Relaxed surfaces of Sr4GeTe2 (I-42d)

Miller indices refer to the conventional cell with roughly a = 9.8 Å, c = 9.8 Å. A slab's termination, or an adsorbate's site, needn't be the most stable one. Unless it was free, the lattice is the bulk crystal's, which may come from another functional.

A (100) slab (6 Ge, 24 Sr and 12 Te atoms), relaxed in r2SCAN+rVV10 with the first 18 atoms held:
42
Lattice="9.737 0 0 0 10.009 0 0 0 30.0056" pbc="T T F"
Sr 5.505 5.439 12.569
Sr 9.101 7.072 12.569
Te 8.659 3.753 13.169
Te 5.947 8.758 13.169
Sr 9.101 0.435 13.77
Sr 5.505 2.068 13.77
Te 2.434 1.251 14.525
Sr 1.834 4.57 14.967
Sr 3.035 7.941 14.967
Ge 4.869 5.005 15.603
Ge 0 7.507 15.603
Sr 7.903 4.57 16.239
Sr 6.702 7.941 16.239
Te 7.303 1.251 16.681
Sr 0.636 0.435 17.437
Sr 4.232 2.068 17.437
Te 1.078 3.753 18.038
Te 3.79 8.758 18.038
Te 1.109 4.171 8.322
Te 3.763 8.341 8.318
Sr 2.437 1.252 8.358
Sr 4.213 5.139 9.008
Sr 0.66 7.372 9.011
Te 7.304 6.256 9.814
Sr 8.008 3.029 9.971
Sr 6.601 9.485 9.969
Ge 0.064 0.183 10.576
Ge 4.809 2.321 10.575
Sr 1.811 3.021 11.46
Sr 3.061 9.492 11.456
Te 2.436 6.256 11.927
Sr 4.106 5.565 18.525
Sr 0.471 7.053 18.916
Te 7.174 6.032 19.644
Sr 7.881 2.711 19.666
Sr 6.78 9.379 20.131
Ge 0.018 0.247 20.411
Ge 4.861 2.014 20.6
Sr 1.858 2.867 21.023
Sr 2.851 9.382 21.111
Te 2.612 6.113 21.517
Sr 5.365 4.588 22.076

A (001) slab (6 Ge, 24 Sr and 12 Te atoms), relaxed in r2SCAN+rVV10:
42
Lattice="9.737 0 0 0 9.737 0 0 0 30.4135" pbc="T T F"
Te 6.071 7.157 7.701
Sr 7.021 4.214 8.475
Sr 3.14 5.869 8.545
Ge 0.221 4.862 9.256
Sr 9 7.714 9.262
Sr 0.686 1.962 9.595
Te 7.392 1.055 10.089
Te 2.358 8.833 10.059
Sr 5.516 7.876 10.87
Sr 4.358 1.726 11.118
Ge 4.889 4.801 11.35
Sr 7.946 4.225 11.933
Sr 1.866 5.452 11.894
Te 8.654 7.303 12.704
Te 1.108 2.412 12.821
Sr 7.919 0.624 13.493
Sr 1.85 9.061 13.478
Ge 4.883 0.009 13.898
Sr 4.232 3.042 14.381
Sr 5.521 6.738 14.358
Te 7.303 3.806 15.207
Te 2.434 5.976 15.207
Sr 0.637 3.042 16.032
Sr 9.085 6.738 16.055
Ge 9.723 0.009 16.516
Sr 6.687 0.624 16.92
Sr 3.018 9.061 16.935
Te 3.761 2.412 17.592
Te 5.951 7.303 17.709
Sr 6.659 4.225 18.48
Sr 3.003 5.452 18.52
Ge 9.717 4.801 19.064
Sr 0.51 1.726 19.295
Sr 9.089 7.876 19.544
Te 7.214 1.055 20.324
Te 2.511 8.833 20.354
Sr 4.182 1.962 20.819
Ge 4.648 4.862 21.157
Sr 5.606 7.714 21.152
Sr 7.585 4.214 21.938
Sr 1.729 5.869 21.868
Te 8.535 7.157 22.712

A (100) slab (6 Ge, 24 Sr and 12 Te atoms), relaxed in r2SCAN+rVV10 with the first 17 atoms held:
42
Lattice="9.737 0 0 0 10.009 0 0 0 29.5636" pbc="T T F"
Te 2.434 1.251 12.127
Sr 1.834 4.57 12.569
Sr 3.035 7.941 12.569
Ge 4.869 5.005 13.205
Ge 0 7.507 13.205
Sr 7.903 4.57 13.841
Sr 6.702 7.941 13.841
Te 7.303 1.251 14.283
Sr 0.636 0.435 15.038
Sr 4.232 2.068 15.038
Te 1.078 3.753 15.639
Te 3.79 8.758 15.639
Sr 4.232 5.439 16.239
Sr 0.636 7.072 16.239
Te 7.303 6.256 16.995
Sr 7.903 2.937 17.437
Sr 6.702 9.574 17.437
Sr 7.855 2.887 7.784
Sr 6.751 9.624 7.784
Ge 9.637 0.377 8.388
Ge 4.969 2.125 8.388
Sr 2.01 2.999 8.852
Sr 2.859 9.513 8.852
Te 2.434 6.256 9.484
Sr 5.419 5.345 10.191
Sr 9.187 7.166 10.191
Te 8.615 3.918 10.721
Te 5.991 8.593 10.721
Sr 9.094 0.566 11.396
Sr 5.512 1.937 11.396
Ge 4.876 2.516 18.045
Ge 9.73 9.996 18.045
Sr 1.9 3.012 18.865
Sr 2.968 9.499 18.865
Te 2.434 6.256 19.059
Sr 5.5 5.457 19.75
Sr 9.106 7.054 19.75
Te 8.232 3.891 20.705
Te 6.374 8.62 20.705
Sr 9.173 0.771 20.93
Sr 5.433 1.731 20.93
Te 2.434 1.251 21.664

A (101) slab (8 Ge, 32 Sr and 16 Te atoms), relaxed in r2SCAN+rVV10 with the first 26 atoms held:
56
Lattice="8.5118 0 0 2.6269 15.974 0 0 0 29.3586" pbc="T T F"
Sr 5.057 0.174 11.909
Sr 2.114 8.161 11.909
Ge 0.998 5.239 12.062
Ge 6.567 13.226 12.062
Sr 7.882 2.674 12.821
Sr 6.37 6.653 12.796
Sr 4.94 10.661 12.821
Sr 3.428 14.64 12.796
Te 2.509 1.218 13.907
Sr 3.353 4.373 13.934
Te 8.079 9.205 13.907
Sr 8.923 12.36 13.934
Te 3.823 7.891 14.679
Te 9.392 15.878 14.679
Sr 9.196 6.234 15.424
Sr 6.253 14.221 15.424
Te 6.527 4.351 15.452
Te 3.585 12.338 15.452
Sr 0.467 1.91 16.538
Sr 6.037 9.897 16.538
Sr 4.723 1.866 16.563
Sr 1.781 9.853 16.563
Ge 2.311 4.323 17.297
Ge 7.881 12.31 17.297
Sr 4.667 6.381 17.449
Sr 10.236 14.368 17.449
Te 0.849 3.901 7.687
Te 4.162 0.155 8.523
Sr 6.856 1.965 8.497
Te 9.543 8.397 8.592
Sr 3.701 9.961 8.694
Sr 3.065 5.807 9.434
Sr 7.637 5.94 9.504
Sr 8.892 13.876 9.618
Sr 4.643 14.083 9.595
Sr 2.042 2.239 10.184
Ge 8.198 0.119 10.459
Ge 5.205 8.185 10.45
Sr 7.643 10.16 10.527
Te 5.224 3.688 10.993
Te 2.289 11.686 11.142
Te 7.984 7.802 18.311
Te 4.918 15.707 18.312
Ge 6.515 1.249 18.852
Ge 3.6 9.351 18.931
Sr 4.615 12.321 18.9
Sr 7.672 4.189 19.106
Sr 7.712 14.721 19.739
Sr 3.633 2.818 19.841
Sr 9.356 10.763 19.77
Sr 2.108 6.413 19.921
Te 5.157 5.484 20.743
Sr 5.797 8.483 20.678
Te 10.625 13.467 20.846
Sr 0.151 0.686 20.852
Te 1.096 3.683 21.655

A (112) slab (6 Ge, 24 Sr and 12 Te atoms), relaxed in r2SCAN+rVV10 with the first 16 atoms held:
42
Lattice="8.5118 0 0 0 13.7703 0 0 0 27.5444" pbc="T T F"
Sr 0.801 4.289 11.748
Sr 5.057 6.038 11.748
Sr 7.666 12.024 12.57
Sr 3.41 12.074 12.57
Te 0.958 0.959 12.872
Te 5.214 9.369 12.872
Sr 3.626 2.596 13.802
Sr 7.882 7.732 13.802
Te 6.765 4.401 13.999
Te 2.509 5.926 13.999
Ge 5.254 0 14.447
Ge 0.998 10.328 14.447
Sr 7.609 1.696 15.622
Sr 3.353 8.632 15.622
Sr 6.37 11.175 15.796
Sr 2.114 12.923 15.796
Sr 7.612 13.29 8.061
Te 8.387 2.512 8.64
Sr 6.172 4.992 8.639
Sr 1.963 5.311 8.632
Te 4.12 7.645 8.716
Sr 2.532 0.943 9.838
Sr 6.619 9.315 9.803
Te 1.011 11.493 9.763
Te 5.27 12.66 9.916
Ge 8.156 6.731 10.394
Ge 3.911 3.531 10.458
Sr 2.035 8.621 11.23
Sr 6.291 1.751 11.485
Sr 4.715 5.247 16.47
Te 6.668 7.941 16.868
Te 2.235 2.445 17.096
Sr 0.28 5.265 17.082
Sr 4.972 0.584 17.769
Sr 0.847 9.618 17.898
Te 3.792 11.218 18.064
Te 8.031 12.779 18.098
Ge 6.361 3.356 18.312
Ge 2.58 6.861 18.387
Sr 4.793 8.5 19.388
Sr 0.04 1.802 19.48
Sr 3.708 4.266 19.662

A (103) slab (8 Ge, 32 Sr and 16 Te atoms), relaxed in r2SCAN+rVV10 with the first 25 atoms held:
56
Lattice="9.737 0 0 4.8685 15.4392 0 0 0 28.4474" pbc="T T F"
Te 12.171 9.275 12.296
Ge 4.869 13.267 12.251
Sr 6.702 3.705 12.423
Sr 10.373 6.256 12.468
Sr 7.903 14.009 12.456
Te 5.947 0.536 12.646
Sr 3.035 2.502 12.835
Sr 5.505 10.255 12.824
Sr 11.571 12.806 12.868
Ge 9.737 3.244 13.04
Te 7.303 7.236 12.995
Sr 4.232 6.786 14.012
Te 8.659 11.369 14.224
Sr 9.101 0.514 14.435
Ge 4.869 4.055 15.407
Te 2.434 0.064 15.452
Sr 7.903 4.798 15.612
Sr 11.571 9.933 15.579
Sr 5.505 12.484 15.624
Te 10.815 6.764 15.802
Sr 5.505 1.044 15.98
Sr 1.834 3.595 16.025
Sr 7.903 8.73 15.991
Ge 4.869 9.472 16.196
Te 12.171 13.463 16.151
Sr 8.968 9.785 7.865
Te 7.36 2.897 9.117
Te 5.78 9.697 9.13
Ge 9.764 7.229 9.286
Sr 5.393 0.14 9.41
Sr 2.945 7.752 9.439
Sr 6.705 12.999 9.352
Sr 10.479 4.031 9.58
Te 2.326 0.882 9.731
Sr 6.912 6.357 9.671
Sr 12.784 11.634 9.85
Ge 9.732 12.398 9.826
Sr 9.088 0.762 10.971
Te 3.849 5.147 10.952
Sr 9.11 9.689 11.382
Sr 9.099 13.068 17.072
Te 8.672 2.092 17.369
Sr 4.211 6.68 17.692
Te 7.353 6.324 18.528
Ge 9.539 10.375 18.489
Sr 1.998 0.91 18.823
Sr 12.661 10.947 18.82
Sr 5.581 3.282 18.875
Sr 12.659 14.959 19.002
Ge 4.873 0.05 19.117
Te 2.431 4.205 19.202
Sr 10.422 7.331 19.249
Sr 6.472 9.567 19.184
Te 5.723 13.088 19.182
Te 3.641 8.373 20.451
Sr 8.839 12.864 20.503

A (211) slab (6 Ge, 24 Sr and 12 Te atoms), relaxed in r2SCAN+rVV10 with the first 17 atoms held:
42
Lattice="8.5118 0 0 0.3155 13.9603 0 0 0 27.0337" pbc="T T F"
Sr 4.453 2.328 11.348
Sr 0.314 9.334 11.333
Sr 6.157 6.977 11.693
Sr 1.628 4.949 11.808
Sr 7.729 13.038 12.156
Sr 3.473 13.062 12.2
Ge 1.313 1.572 12.75
Te 5.687 10.396 12.807
Sr 7.47 3.43 13.646
Te 4.296 4.948 13.691
Ge 8.512 6.791 13.748
Sr 3.139 8.382 13.819
Te 1.431 11.148 14.133
Te 5.609 0.674 14.361
Sr 2.941 2.291 15.326
Sr 7.395 9.245 15.341
Sr 0.587 13.894 15.686
Sr 7.651 11.489 7.929
Sr 3.526 0.433 7.977
Sr 4.95 6.165 8.269
Te 2.624 3.599 8.541
Sr 0.498 6.353 8.462
Ge 6.95 8.554 8.756
Te 1.801 12.232 9.46
Sr 4.658 10.405 9.722
Ge 6.058 13.582 9.68
Sr 0.114 1.542 9.808
Te 6.96 4.28 10.055
Te 2.939 7.638 10.301
Sr 4.586 11.781 15.751
Sr 6.055 5.979 16.542
Sr 1.872 6.139 16.565
Ge 4.166 8.638 16.648
Te 8.202 3.151 16.842
Ge 3.019 13.628 17.576
Te 7.3 12.018 17.654
Sr 5.502 1.046 17.821
Sr 1.771 10.536 17.778
Te 3.973 3.978 18.117
Te 8.318 7.821 18.344
Sr 5.762 9.533 18.982
Sr 1.678 1.999 19.068

A (312) slab (8 Ge, 32 Sr and 16 Te atoms), relaxed in r2SCAN+rVV10 with the first 27 atoms held:
56
Lattice="8.5118 0 0 3.2579 21.256 0 0 0 27.2223" pbc="T T F"
Te 7 14.649 11.441
Sr 8.709 11.873 11.653
Sr 8.826 19.885 11.655
Sr 4.471 2.422 11.768
Sr 8.727 2.454 11.806
Ge 6.883 4.983 11.882
Ge 5.569 10.297 11.882
Te 1.354 8.476 12.172
Sr 4.528 6.977 12.413
Sr 6.157 17.638 12.451
Sr 10.139 15.668 12.945
Te 5.687 21.205 12.902
Sr 4.453 13.006 12.985
Te 2.667 4.404 13.633
Te 6.685 0.937 14.064
Sr 8.51 6.173 14.277
Sr 3.139 19.418 14.275
Sr 3.158 9.998 14.428
Sr 7.414 9.966 14.39
Ge 9.825 12.528 14.504
Ge 8.512 17.842 14.504
Te 4.296 16.02 14.794
Sr 7.47 14.521 15.035
Sr 5.841 3.926 15.074
Te 5.372 7.493 15.525
Sr 1.312 1.956 15.567
Sr 7.395 20.551 15.608
Sr 4.376 0.119 7.984
Te 4.21 7.178 8.915
Sr 5.597 4.167 8.975
Ge 2.721 2.458 9.285
Sr 4.938 16.125 9.294
Ge 6.898 18.58 9.34
Sr 8.992 16.403 9.391
Te 6.882 0.964 9.652
Sr 4.609 20.722 9.824
Sr 3.445 10.167 9.91
Te 2.598 13.657 10.038
Sr 1.751 5.279 10.131
Sr 7.103 7.988 10.426
Te 2.95 17.99 11.027
Te 5.522 11.959 16.202
Sr 2.967 13.854 16.641
Te 9.549 8.591 16.792
Sr 2.59 5.49 16.915
Ge 8.283 4.133 16.989
Ge 4.189 20.108 17.066
Sr 6.278 17.622 17.172
Sr 10.288 17.796 17.224
Te 4.027 2.512 17.42
Sr 8.524 11.732 17.372
Sr 7.015 1.025 17.716
Sr 7.231 6.674 18.001
Te 8.765 14.91 18.171
Te 8.344 19.744 18.822
Sr 2.519 0.25 19.151
